Relaxed structures from a DFT study of gaseous Hf(O)H2; name: dihydridooxohafnium

They can include metastable forms and fragments. An ion may have rearranged or come apart. Learned potentials proposed many of the starting structures.

The neutral form of Hf(O)H2 (2 H, 1 Hf and 1 O atoms, singlet), relaxed in ωB97X-D3(BJ):
4
pbc="F F F"
Hf -0.361 -0.038 -0.264
O 0.932 -0.954 -0.976
H 0.171 1.767 -0.187
H -0.742 -0.775 1.427

The cation of Hf(O)H2 (2 H, 1 Hf and 1 O atoms, charge +1, doublet), relaxed in ωB97X-D3(BJ):
4
pbc="F F F"
Hf -0.81 -0.767 -0.303
O 0.459 0.515 -0.592
H 1.144 1.191 -0.591
H -0.793 -0.94 1.485

The anion of Hf(O)H2 (2 H, 1 Hf and 1 O atoms, charge -1, doublet), relaxed in ωB97X-D3(BJ):
4
pbc="F F F"
Hf -0.382 -0.03 -0.277
O 0.868 -1.002 -1.079
H 0.248 1.814 -0.136
H -0.734 -0.782 1.492
